Relaxed surfaces of AgGaP2S6 (P21)

Miller indices refer to the conventional cell with roughly a = 6.0 Å, b = 12.9 Å, c = 6.0 Å, beta = 120.0°. A slab's termination, or an adsorbate's site, needn't be the most stable one. Unless it was free, the lattice is the bulk crystal's, which may come from another functional.

A (010) slab (2 Ag, 2 Ga, 4 P and 12 S atoms), relaxed in r2SCAN+rVV10 with the first 8 atoms held:
20
Lattice="6.0379 0 0 -3.0141 5.2399 0 0 0 24.1887" pbc="T T F"
P 1.969 1.716 9.95
S 0.841 0.1 10.465
S 3.921 1.546 10.494
S 1.131 3.5 10.467
S 0.224 1.733 13.701
S 3 3.705 13.695
S -0.097 5.119 13.703
P 1.045 3.518 14.228
S 3.116 0.121 7.207
S 0.028 1.536 7.196
S 2.799 3.507 7.206
P 1.979 1.723 7.735
Ag -1.046 3.456 8.826
Ga 1.979 5.222 8.842
Ga 1.042 0.017 15.35
Ag 4.062 1.776 15.305
P 1.049 3.516 16.442
S 1.875 1.735 16.97
S -0.902 3.694 16.98
S 2.178 5.125 16.97
